Relaxed structures from a DFT study of an O vacancy holding one H in amorphous In-Ga-Zn oxide (In:Ga:Zn = 3:1:1)

They can include metastable forms and reference structures, such as a clean host or a free molecule. Learned potentials proposed many of the starting structures, and made any amorphous part.

A periodic cell (Ga14HIn42O97Zn14, charge +1), relaxed in r2SCAN:
168
Lattice="12.9744 0 0 0 12.9744 0 0 0 12.9744" pbc="T T T"
Ga 11.964 4.233 0.023
O 9.022 6.666 0.026
O 2.973 7.817 0.104
O 1.53 0.787 0.26
In 3.283 1.956 0.519
In 1.094 6.843 0.486
O 4.538 0.351 0.574
O 11.872 2.404 0.642
O 5.134 3.179 0.642
O 10.096 4.246 0.606
O 7.99 1.525 0.668
In 10.393 11.723 0.795
O 0.282 4.988 1.085
O 12.29 10.666 1.123
In 0.901 12.079 1.2
In 9.896 2.2 1.272
Zn 4.99 5.1 1.345
O 5.84 7.477 1.271
O 2.386 10.706 1.35
In 6.248 9.629 1.465
O 11.562 7.302 1.612
Zn 8.983 5.45 1.665
In 6.926 2.935 1.793
O 6.947 5.045 1.795
Zn 3.828 7.557 1.875
O 3.405 5.659 2.244
O 9.436 10.48 2.194
O 10.235 0.284 2.264
O 6.727 11.606 2.292
O 1.22 7.756 2.38
In 5.24 12.951 2.412
O 2.814 2.226 2.503
In 12.542 9.021 2.49
Zn 12.167 5.668 2.6
O 4.325 9.267 2.703
O 8.8 3.077 2.858
Zn 6.869 6.85 2.94
O 8.888 6.73 3.088
Ga 2.986 10.466 3.093
O 5.88 1.767 3.188
O 0.444 12.797 3.158
In 2.456 4.091 3.252
O 7.036 8.937 3.308
In 8.556 12.089 3.263
O 3.565 12.241 3.455
In 9.142 8.91 3.64
Zn 11.585 0.438 3.681
O 11.078 4.719 3.89
O 0.763 5.136 3.892
O 1.28 10.074 3.873
In 2.104 0.874 3.972
Zn 1.555 6.864 4.062
O 11.276 8.81 4.1
Zn 5.245 8.765 4.432
Ga 5.168 2.433 4.72
O 4.11 3.968 4.707
O 5.962 6.843 4.713
O 8.459 0.581 4.774
In 9.175 2.598 4.824
O 1.425 2.709 4.835
O 3.246 7.43 4.831
O 11.271 1.946 4.922
In 9.731 5.97 4.865
O 8.835 10.704 4.892
Ga 0.32 11.359 4.899
O 11.555 11.916 4.942
In 12.535 3.743 5.044
O 3.879 1.25 5.326
O 3.87 10.204 5.28
Zn 4.277 12.223 5.41
H 6.049 12.014 5.539
O 9.018 7.852 5.562
O 1.62 12.464 5.616
In 4.314 5.846 5.653
O 6.631 2.582 5.823
O 8.571 4.465 5.767
In 2.116 9.011 5.766
O 0.686 7.383 5.889
Zn 7.216 10.741 5.876
In 11.732 8.279 6.035
O 0.313 10.054 6.341
In 7.228 7.319 6.423
O 6.237 9.176 6.386
In 10.176 11.328 6.409
In 2.763 2.829 6.481
O 11.121 6.304 6.477
In 7.544 0.753 6.673
Ga 7.053 4.115 6.784
O 2.575 5.073 6.889
In 11.458 1.434 7.079
O 9.317 1.922 7.103
O 12.409 3.322 7.08
O 5.924 5.617 7.1
Zn 0.89 6.025 7.243
O 8.238 11.762 7.32
In 4.667 10.098 7.379
Ga 2.069 12.637 7.386
O 10.835 9.585 7.464
O 3.88 12.096 7.45
O 3.087 8.87 7.608
O 1.743 1.425 7.653
O 4.375 3.35 7.717
O 11.4 12.431 7.806
O 8.12 6.67 8.223
In 10.173 6.222 8.309
In 12.736 10.359 8.349
O 6.383 0.849 8.386
O 7.241 3.599 8.555
Ga 3.397 4.758 8.654
O 12.789 5.731 8.78
O 1.411 11.577 8.758
Ga 5.539 2.582 9.112
O 5.758 10.658 9.106
O 11.358 1.843 9.247
In 9.18 2.582 9.159
In 12.364 3.729 9.173
Ga 2.456 8.293 9.186
O 3.09 6.536 9.272
O 0.658 8.598 9.28
Zn 10.052 9.287 9.308
In 4.803 12.679 9.341
O 1.855 3.827 9.408
O 10.258 4.459 9.406
In 6.615 5.711 9.38
In 7.696 11.802 9.361
Zn 2.225 1.891 9.494
O 4.052 1.546 9.735
O 10.75 7.593 9.733
O 8.97 0.409 9.863
O 4.837 4.576 9.915
O 11.479 10.702 10.021
In 10.992 12.814 10.005
O 8.445 9.985 10.072
O 0.932 0.77 10.432
In 12.677 7.007 10.421
Ga 1.761 12.119 10.535
O 5.834 7.415 10.598
O 3.481 8.916 10.614
O 3.536 11.855 10.843
O 6.193 2.547 10.948
In 5.748 9.459 10.855
O 6.437 12.537 10.954
Ga 1.687 4.231 11.223
O 7.553 5.342 11.167
O 9.188 2.703 11.252
In 3.777 6.792 11.294
O 12.927 3.508 11.384
In 9.469 4.795 11.532
O 1.596 6.024 11.516
In 7.709 1.182 11.621
Ga 5.041 3.771 11.741
O 1.166 10.946 11.837
O 11.409 5.814 11.891
Ga 8.749 10.001 11.931
In 12.239 10.108 11.904
O 3.091 3.345 11.962
In 12.872 1.411 12.121
O 11.644 12.636 12.082
O 12.813 8.113 12.238
Zn 4.993 12.165 12.196
O 5 5.549 12.413
O 10.361 9.194 12.389
O 8.908 11.757 12.368
In 6.931 6.838 12.514
O 7.261 9.085 12.483
In 2.897 9.857 12.472
O 4.966 10.264 12.71
Ga 10.746 7.398 12.917

A periodic cell (Ga14HIn42O97Zn14, charge +1), relaxed in HSE06:
168
Lattice="12.9744 0 0 0 12.9744 0 0 0 12.9744" pbc="T T T"
Ga 11.943 4.241 0.004
O 8.981 6.67 0.037
O 2.965 7.813 0.119
O 1.504 0.792 0.295
In 3.274 1.946 0.532
In 1.082 6.855 0.473
O 4.515 0.336 0.59
O 8 1.562 0.629
O 11.848 2.414 0.611
O 5.134 3.16 0.631
O 10.075 4.247 0.586
In 10.394 11.72 0.807
O 0.242 5.019 1.059
O 12.287 10.668 1.113
In 0.899 12.078 1.219
In 9.896 2.199 1.269
Zn 4.999 5.076 1.333
O 5.863 7.48 1.259
O 2.374 10.708 1.349
In 6.248 9.629 1.456
O 11.504 7.312 1.597
Zn 8.95 5.449 1.66
In 6.925 2.918 1.791
O 6.931 5.012 1.842
Zn 3.862 7.539 1.865
O 9.48 10.477 2.235
O 10.238 0.279 2.261
O 3.429 5.647 2.259
O 6.741 11.608 2.288
O 1.125 7.734 2.381
In 5.246 12.935 2.409
O 2.796 2.233 2.505
In 12.47 9.008 2.47
Zn 12.168 5.679 2.596
O 4.324 9.267 2.694
O 8.803 3.044 2.852
Zn 6.874 6.854 2.947
O 8.886 6.722 3.101
Ga 2.984 10.462 3.081
O 5.871 1.756 3.174
O 0.464 12.795 3.166
In 2.481 4.089 3.266
O 7.042 8.953 3.29
In 8.563 12.068 3.279
O 3.582 12.229 3.457
Zn 11.589 0.417 3.691
In 9.133 8.903 3.663
O 11.103 4.749 3.921
O 0.785 5.106 3.887
O 1.313 10.066 3.895
In 2.117 0.875 3.978
Zn 1.522 6.863 4.064
O 11.268 8.782 4.114
Zn 5.26 8.795 4.427
Ga 5.176 2.421 4.713
O 4.125 3.962 4.707
O 5.935 6.88 4.71
O 8.461 0.573 4.775
In 9.174 2.583 4.812
O 3.215 7.407 4.839
O 11.264 1.945 4.922
O 1.438 2.697 4.852
In 9.725 5.968 4.877
O 8.853 10.704 4.913
Ga 0.352 11.348 4.912
In 12.548 3.724 5.034
O 11.586 11.896 4.951
O 3.885 1.249 5.318
O 3.904 10.182 5.304
Zn 4.27 12.21 5.417
In 4.312 5.843 5.632
O 8.972 7.831 5.555
H 6.074 12.032 5.561
O 1.646 12.462 5.62
O 8.57 4.443 5.742
O 6.63 2.566 5.82
In 2.139 8.999 5.773
O 0.685 7.383 5.908
Zn 7.249 10.734 5.925
In 11.752 8.279 6.043
In 7.197 7.318 6.421
O 6.257 9.184 6.434
O 0.349 10.05 6.354
In 10.199 11.338 6.414
In 2.784 2.822 6.485
O 11.078 6.344 6.502
In 7.551 0.746 6.672
Ga 7.055 4.105 6.768
O 2.596 5.065 6.892
In 11.433 1.457 7.082
O 9.306 1.927 7.104
O 12.398 3.323 7.071
O 5.922 5.602 7.059
Zn 0.92 6.028 7.264
O 8.262 11.777 7.341
O 10.871 9.605 7.449
In 4.676 10.093 7.396
Ga 2.084 12.639 7.39
O 3.89 12.082 7.461
O 3.089 8.887 7.626
O 1.782 1.425 7.655
O 4.379 3.345 7.725
O 11.38 12.467 7.8
O 8.078 6.66 8.215
In 10.119 6.237 8.31
O 6.393 0.844 8.38
In 12.77 10.342 8.353
O 7.238 3.603 8.54
Ga 3.398 4.755 8.656
O 12.831 5.72 8.808
O 1.401 11.598 8.76
Ga 5.546 2.572 9.096
In 9.181 2.595 9.142
O 5.762 10.657 9.129
O 11.353 1.859 9.244
In 12.344 3.742 9.162
Ga 2.462 8.288 9.195
O 3.088 6.539 9.278
O 0.665 8.589 9.274
Zn 10.087 9.315 9.298
In 4.815 12.678 9.336
O 1.874 3.825 9.418
O 10.251 4.474 9.383
In 6.596 5.702 9.375
In 7.704 11.814 9.376
Zn 2.245 1.894 9.499
O 4.073 1.536 9.727
O 10.757 7.601 9.692
O 8.975 0.414 9.878
O 4.831 4.597 9.912
O 11.519 10.717 10.013
In 10.99 12.822 9.995
O 8.487 10.018 10.061
In 12.658 7.014 10.411
O 0.968 0.778 10.464
Ga 1.767 12.115 10.539
O 5.811 7.424 10.604
O 3.466 8.907 10.637
O 3.545 11.86 10.825
O 6.186 2.576 10.931
In 5.705 9.459 10.863
O 6.444 12.564 10.956
O 7.57 5.395 11.138
O 9.156 2.733 11.21
Ga 1.68 4.226 11.222
In 3.765 6.781 11.3
O 12.919 3.514 11.376
In 9.451 4.795 11.523
O 1.615 6.012 11.534
In 7.693 1.226 11.596
Ga 5.014 3.764 11.737
O 1.173 10.933 11.829
O 11.369 5.829 11.874
Ga 8.755 9.993 11.917
In 12.246 10.101 11.898
O 3.077 3.328 11.973
In 12.874 1.41 12.123
O 11.636 12.657 12.06
O 12.84 8.116 12.211
Zn 4.985 12.175 12.188
O 4.999 5.543 12.405
O 10.368 9.172 12.354
O 8.921 11.725 12.401
In 6.918 6.863 12.485
O 7.247 9.102 12.458
In 2.886 9.844 12.489
O 4.951 10.267 12.713
Ga 10.7 7.386 12.912

A periodic cell (Ga14HIn42O97Zn14, charge +1), relaxed in r2SCAN:
168
Lattice="12.9744 0 0 0 12.9744 0 0 0 12.9744" pbc="T T T"
O 2.943 7.786 0.177
O 1.603 0.76 0.252
In 3.354 1.932 0.548
In 1.011 6.836 0.468
O 4.67 0.342 0.629
O 11.899 2.392 0.595
O 5.157 3.196 0.649
O 10.149 4.268 0.614
O 8.033 1.497 0.67
In 10.441 11.729 0.79
O 0.297 4.955 1.072
O 12.356 10.665 1.125
In 9.931 2.217 1.251
Zn 5.04 5.201 1.312
O 5.968 7.293 1.259
In 6.035 9.357 1.286
In 0.971 12.08 1.256
O 2.484 10.746 1.44
O 11.684 7.287 1.549
Zn 9.001 5.479 1.635
In 6.951 2.901 1.779
O 7.01 4.978 1.822
O 10.372 0.331 2.24
O 3.416 5.586 2.226
Zn 3.374 7.524 2.195
O 9.601 10.555 2.3
O 1.266 7.706 2.416
O 2.872 2.165 2.535
In 12.577 9.035 2.521
O 6.909 11.728 2.52
In 5.276 12.963 2.507
Zn 12.127 5.591 2.56
O 4.289 9.183 2.65
O 8.838 3.055 2.845
Zn 6.865 6.684 2.942
O 8.858 6.815 3.043
H 6.883 10.79 2.958
O 5.929 1.79 3.214
In 2.486 4.044 3.249
O 6.979 9.306 3.169
Ga 3.053 10.479 3.241
O 0.499 12.821 3.178
In 8.844 12.21 3.379
In 9.102 8.985 3.642
O 3.664 12.248 3.574
Zn 11.69 0.493 3.7
O 0.731 5.044 3.837
O 1.231 10.074 3.849
O 11.054 4.727 3.915
In 2.185 0.835 4.049
O 11.267 8.707 4.081
Zn 1.371 6.782 4.151
Zn 5.331 8.857 4.377
Ga 5.216 2.496 4.726
O 4.15 4.008 4.69
O 5.98 6.947 4.651
O 3.147 7.335 4.719
O 8.608 0.671 4.837
In 9.23 2.695 4.829
In 9.741 6.053 4.835
O 11.317 1.967 4.937
O 1.479 2.703 4.852
O 8.752 10.748 4.939
Ga 0.287 11.345 4.902
O 11.504 11.885 4.894
In 12.562 3.732 5.059
O 3.796 10.105 5.144
O 3.961 1.292 5.369
O 8.987 7.91 5.513
Zn 4.778 12.43 5.533
In 4.33 5.888 5.605
O 1.524 12.488 5.641
O 6.689 2.651 5.806
O 8.595 4.546 5.751
In 2.112 8.951 5.754
Zn 7.042 11.057 5.819
O 0.659 7.356 5.932
In 11.719 8.305 6.05
O 6.266 9.265 6.279
O 0.308 10.022 6.327
In 7.224 7.416 6.434
In 10.142 11.34 6.431
In 2.797 2.847 6.503
O 11.08 6.35 6.485
In 7.545 0.804 6.667
Ga 7.085 4.178 6.773
O 2.603 5.097 6.886
O 5.938 5.683 7.042
In 11.453 1.451 7.093
O 9.329 1.981 7.136
O 12.429 3.332 7.094
Zn 0.926 6.005 7.287
In 4.685 10.168 7.258
O 8.252 11.821 7.342
O 3.903 12.143 7.41
Ga 2.091 12.645 7.363
O 10.835 9.606 7.474
O 3.162 8.864 7.572
O 1.78 1.433 7.659
O 4.42 3.386 7.695
O 11.421 12.438 7.792
O 8.116 6.722 8.214
In 10.158 6.229 8.319
In 12.761 10.371 8.335
O 6.418 0.923 8.415
O 7.26 3.667 8.545
Ga 3.428 4.773 8.648
O 1.46 11.559 8.741
O 12.791 5.724 8.78
Ga 5.564 2.624 9.117
O 5.758 10.672 9.056
In 9.179 2.596 9.18
In 12.379 3.726 9.185
Ga 2.51 8.308 9.158
O 0.701 8.588 9.215
O 11.374 1.845 9.259
O 3.112 6.542 9.283
Zn 10.073 9.3 9.316
In 4.836 12.714 9.313
O 1.892 3.834 9.403
O 10.277 4.466 9.409
In 6.609 5.733 9.351
In 7.708 11.811 9.36
Zn 2.245 1.887 9.502
O 4.078 1.577 9.73
O 10.761 7.6 9.739
O 8.993 0.408 9.9
O 4.866 4.555 9.9
O 11.516 10.707 10.011
In 11.018 12.819 9.99
O 8.478 10.008 10.079
O 0.955 0.737 10.421
In 12.708 7.029 10.383
Ga 1.808 12.092 10.523
O 5.818 7.415 10.563
O 3.46 8.911 10.65
In 5.691 9.463 10.771
O 3.587 11.882 10.814
O 6.229 2.557 10.958
O 6.447 12.528 10.953
O 7.618 5.364 11.1
Ga 1.724 4.221 11.221
O 9.205 2.719 11.271
In 3.753 6.795 11.333
O 12.969 3.485 11.364
In 9.518 4.807 11.523
O 1.605 6.016 11.519
In 7.727 1.171 11.627
Ga 5.052 3.756 11.747
O 1.215 10.938 11.847
O 11.466 5.814 11.869
Ga 8.739 10.011 11.939
In 12.256 10.157 11.909
O 3.112 3.32 11.974
In 12.931 1.375 12.122
O 11.673 12.602 12.072
O 12.815 8.144 12.186
Zn 4.985 12.175 12.19
O 5.035 5.544 12.367
In 6.988 6.829 12.423
O 7.231 9.061 12.41
O 10.367 9.229 12.415
O 8.886 11.748 12.44
In 2.863 9.807 12.56
O 4.934 10.247 12.67
Ga 10.796 7.42 12.878
Ga 12.002 4.213 12.955
O 9.078 6.673 12.962

A periodic cell (Ga14HIn42O97Zn14, charge +1), relaxed in HSE06:
168
Lattice="12.9744 0 0 0 12.9744 0 0 0 12.9744" pbc="T T T"
O 2.917 7.78 0.181
O 1.576 0.759 0.288
In 0.98 6.845 0.452
O 4.639 0.323 0.642
O 8.04 1.541 0.629
In 3.343 1.923 0.558
O 11.871 2.389 0.562
O 5.153 3.182 0.639
O 10.134 4.265 0.595
In 10.442 11.718 0.811
O 0.265 4.972 1.05
O 12.359 10.666 1.126
O 6.005 7.274 1.235
In 9.928 2.214 1.252
Zn 5.049 5.195 1.296
In 6.012 9.321 1.274
In 0.975 12.076 1.288
O 2.468 10.734 1.447
O 11.681 7.305 1.532
Zn 8.977 5.486 1.615
In 6.948 2.891 1.773
O 7.003 4.952 1.854
O 10.37 0.325 2.244
Zn 3.33 7.509 2.203
O 3.445 5.574 2.257
O 9.628 10.555 2.339
O 1.231 7.682 2.419
O 2.853 2.166 2.535
In 12.564 9.032 2.527
In 5.271 12.966 2.508
Zn 12.134 5.595 2.557
O 4.274 9.165 2.639
O 6.931 11.786 2.568
O 8.839 3.018 2.843
Zn 6.875 6.671 2.944
H 6.892 10.827 2.928
O 8.866 6.812 3.044
O 6.974 9.339 3.132
O 5.914 1.794 3.2
Ga 3.052 10.471 3.248
O 0.511 12.827 3.191
In 2.508 4.035 3.26
In 8.862 12.203 3.407
In 9.094 8.984 3.649
O 3.667 12.243 3.564
Zn 11.692 0.479 3.713
O 0.751 5.013 3.833
O 1.225 10.069 3.849
O 11.08 4.757 3.941
In 2.194 0.834 4.056
O 11.268 8.689 4.088
Zn 1.355 6.763 4.166
Zn 5.336 8.872 4.362
O 5.961 6.963 4.636
Ga 5.226 2.49 4.726
O 4.161 4 4.692
O 3.126 7.314 4.742
In 9.228 2.684 4.82
In 9.737 6.054 4.839
O 8.629 0.664 4.861
O 11.31 1.974 4.939
O 1.493 2.692 4.868
Ga 0.307 11.339 4.917
O 11.528 11.879 4.916
O 8.779 10.743 4.96
In 12.573 3.712 5.05
O 3.789 10.086 5.137
O 3.965 1.296 5.362
O 8.94 7.893 5.489
In 4.332 5.877 5.586
Zn 4.785 12.444 5.553
O 1.543 12.484 5.645
O 8.596 4.529 5.725
O 6.694 2.638 5.806
In 2.124 8.936 5.765
Zn 7.072 11.042 5.845
O 0.655 7.355 5.944
In 11.733 8.311 6.051
O 6.256 9.262 6.293
O 0.339 10.015 6.338
In 7.194 7.412 6.42
In 10.158 11.352 6.445
In 2.81 2.839 6.507
O 11.035 6.395 6.505
In 7.558 0.801 6.68
Ga 7.09 4.172 6.76
O 2.619 5.089 6.888
O 5.936 5.669 6.999
In 11.43 1.474 7.098
O 9.322 1.993 7.147
O 12.421 3.333 7.086
Zn 0.95 6.007 7.303
In 4.69 10.17 7.266
O 8.271 11.831 7.363
O 3.907 12.13 7.425
Ga 2.1 12.645 7.368
O 10.87 9.625 7.463
O 3.164 8.885 7.587
O 1.813 1.431 7.663
O 4.419 3.381 7.697
O 11.399 12.476 7.792
O 8.073 6.717 8.196
In 10.103 6.248 8.318
In 12.795 10.347 8.342
O 6.424 0.924 8.413
O 7.258 3.677 8.532
Ga 3.427 4.767 8.649
O 1.45 11.575 8.744
O 12.832 5.71 8.804
Ga 5.564 2.624 9.107
O 5.763 10.666 9.074
In 9.183 2.616 9.167
In 12.361 3.737 9.177
Ga 2.52 8.301 9.166
O 0.713 8.572 9.207
O 11.372 1.86 9.261
In 6.592 5.727 9.346
O 3.115 6.541 9.29
Zn 10.107 9.327 9.314
In 4.851 12.716 9.313
O 1.91 3.831 9.414
O 10.274 4.486 9.386
In 7.717 11.819 9.376
Zn 2.261 1.888 9.508
O 4.096 1.569 9.724
O 10.765 7.606 9.702
O 8.998 0.412 9.918
O 4.866 4.561 9.889
O 11.555 10.72 10.002
In 11.016 12.825 9.98
O 8.521 10.043 10.079
In 12.688 7.032 10.368
O 0.99 0.739 10.453
Ga 1.818 12.085 10.527
O 5.799 7.418 10.562
O 3.451 8.9 10.668
In 5.652 9.457 10.773
O 3.599 11.884 10.801
O 6.223 2.583 10.946
O 6.457 12.552 10.954
O 7.645 5.419 11.066
O 9.177 2.754 11.23
Ga 1.715 4.215 11.222
In 3.736 6.787 11.342
O 12.962 3.483 11.358
In 9.513 4.815 11.513
O 1.613 6.003 11.533
In 7.714 1.217 11.6
Ga 5.025 3.748 11.745
O 1.226 10.916 11.836
O 11.444 5.822 11.856
Ga 8.741 10.007 11.937
In 12.26 10.164 11.909
O 3.097 3.302 11.983
In 12.931 1.362 12.127
O 11.666 12.603 12.054
O 12.818 8.147 12.157
Zn 4.99 12.175 12.188
O 5.027 5.537 12.351
In 6.991 6.852 12.388
O 7.215 9.07 12.382
O 10.375 9.221 12.392
O 8.891 11.717 12.488
In 2.853 9.796 12.578
O 4.92 10.238 12.677
Ga 11.986 4.21 12.938
Ga 10.782 7.421 12.873
O 9.066 6.681 12.96

A periodic cell (Ga14HIn42O97Zn14, charge +1), relaxed in r2SCAN:
168
Lattice="12.9744 0 0 0 12.9744 0 0 0 12.9744" pbc="T T T"
Ga 11.968 4.213 0.009
O 9.053 6.683 0.028
O 2.975 7.809 0.128
O 1.558 0.787 0.296
In 3.3 1.964 0.548
In 1.102 6.808 0.511
O 4.599 0.391 0.571
O 11.873 2.387 0.636
O 10.097 4.234 0.612
O 8.006 1.537 0.674
O 5.136 3.209 0.687
In 10.478 11.697 0.757
O 0.276 4.953 1.091
O 12.364 10.648 1.119
In 9.909 2.192 1.296
Zn 5.018 5.165 1.348
O 5.844 7.452 1.26
In 0.978 12.061 1.25
In 6.241 9.603 1.427
O 2.502 10.742 1.43
O 11.604 7.275 1.617
Zn 9.006 5.479 1.653
In 6.942 2.958 1.777
O 6.978 5.055 1.81
Zn 3.778 7.569 1.941
O 3.379 5.651 2.205
O 9.541 10.414 2.155
O 6.748 11.601 2.183
O 10.25 0.246 2.251
O 1.262 7.747 2.39
In 5.25 12.934 2.413
In 12.578 9.012 2.511
O 2.901 2.203 2.557
Zn 12.139 5.613 2.606
O 4.371 9.262 2.707
O 8.808 3.053 2.89
Zn 6.9 6.862 2.936
O 8.927 6.734 3.1
In 8.582 12.006 3.117
O 6.017 1.717 3.249
O 7.089 8.941 3.248
Ga 3.065 10.48 3.228
O 0.47 12.809 3.171
In 2.476 4.084 3.252
O 3.639 12.274 3.539
Zn 11.612 0.402 3.663
In 9.167 8.926 3.657
O 11.055 4.66 3.944
O 0.746 5.109 3.874
O 1.272 10.08 3.874
In 2.154 0.848 4.031
H 7.445 1.147 4.037
Zn 1.538 6.835 4.076
O 11.3 8.794 4.115
Zn 5.337 8.808 4.417
O 8.22 0.733 4.502
Ga 5.174 2.48 4.702
O 4.155 4.018 4.666
O 6.005 6.875 4.721
O 3.24 7.398 4.807
O 11.292 1.905 4.911
O 1.476 2.716 4.852
In 9.295 2.747 4.866
In 9.764 6.021 4.885
O 8.762 10.808 4.856
Ga 0.307 11.34 4.915
O 11.527 11.883 4.942
In 12.578 3.715 5.058
O 3.832 10.201 5.204
O 3.932 1.284 5.359
Zn 4.674 12.325 5.455
O 9.054 7.905 5.572
O 1.533 12.504 5.645
In 4.35 5.874 5.656
O 6.651 2.644 5.798
O 8.607 4.537 5.832
In 2.142 8.986 5.772
Zn 7.042 11.026 5.755
O 0.711 7.363 5.905
In 11.771 8.281 6.055
O 6.283 9.26 6.294
O 0.328 10.028 6.35
In 7.253 7.402 6.439
In 10.147 11.271 6.415
In 2.799 2.832 6.515
O 11.143 6.315 6.494
In 7.426 0.762 6.645
Ga 7.057 4.157 6.797
O 2.607 5.074 6.894
O 9.29 1.859 6.991
In 11.473 1.376 7.064
O 12.39 3.281 7.077
O 5.946 5.666 7.117
Zn 0.928 6.019 7.269
In 4.711 10.156 7.308
O 8.249 11.823 7.285
O 3.919 12.139 7.427
Ga 2.108 12.639 7.371
O 10.849 9.57 7.479
O 3.157 8.892 7.603
O 1.775 1.426 7.669
O 4.425 3.375 7.712
O 11.411 12.387 7.805
O 8.136 6.728 8.235
In 10.175 6.221 8.316
In 12.763 10.37 8.349
O 6.411 0.909 8.444
O 7.275 3.621 8.557
Ga 3.428 4.769 8.661
O 12.813 5.701 8.785
O 1.457 11.569 8.753
Ga 5.557 2.619 9.149
In 9.176 2.553 9.12
O 5.778 10.671 9.087
O 11.342 1.82 9.211
In 12.358 3.705 9.167
Ga 2.506 8.319 9.18
O 3.111 6.546 9.281
O 0.697 8.591 9.271
Zn 10.089 9.274 9.331
In 7.71 11.804 9.333
In 4.827 12.705 9.34
O 1.892 3.826 9.408
O 10.261 4.436 9.376
In 6.628 5.745 9.379
Zn 2.239 1.882 9.513
O 4.071 1.571 9.75
O 10.789 7.577 9.74
O 8.991 0.401 9.852
O 4.87 4.565 9.916
O 11.526 10.69 10.031
In 11.005 12.795 10.003
O 8.494 10.011 10.067
O 0.95 0.748 10.443
In 12.719 6.989 10.415
Ga 1.798 12.1 10.534
O 5.839 7.427 10.593
O 3.49 8.927 10.642
In 5.738 9.475 10.832
O 3.575 11.876 10.839
O 6.212 2.562 10.988
O 6.466 12.533 10.953
O 9.198 2.694 11.223
Ga 1.702 4.218 11.219
O 7.589 5.373 11.153
In 3.782 6.804 11.312
O 12.944 3.479 11.373
In 9.485 4.776 11.519
O 1.608 6.009 11.529
In 7.731 1.174 11.623
Ga 5.049 3.775 11.767
O 11.422 5.785 11.882
Ga 8.771 10.013 11.93
In 12.296 10.083 11.901
O 1.218 10.939 11.862
O 3.104 3.347 11.983
In 12.906 1.387 12.14
O 11.674 12.623 12.07
O 12.817 8.079 12.245
Zn 5.016 12.179 12.199
O 5.023 5.554 12.403
O 10.393 9.205 12.383
O 8.93 11.763 12.398
In 6.96 6.859 12.498
O 7.276 9.089 12.455
In 2.924 9.849 12.539
O 4.985 10.272 12.7
Ga 10.785 7.399 12.913
